Relaxed structures from a DFT study of PtZn (P4/mmm)

They can include metastable forms and reference structures, such as a clean host or a free molecule. Learned potentials proposed many of the starting structures, and made any amorphous part.

A crystal (PtZn), relaxed in rev-vdW-DF2:
2
Lattice="2.8661 0 0 0 2.8661 0 0 0 3.5042" pbc="T T T"
Pt 0 0 0
Zn 1.433 1.433 1.752
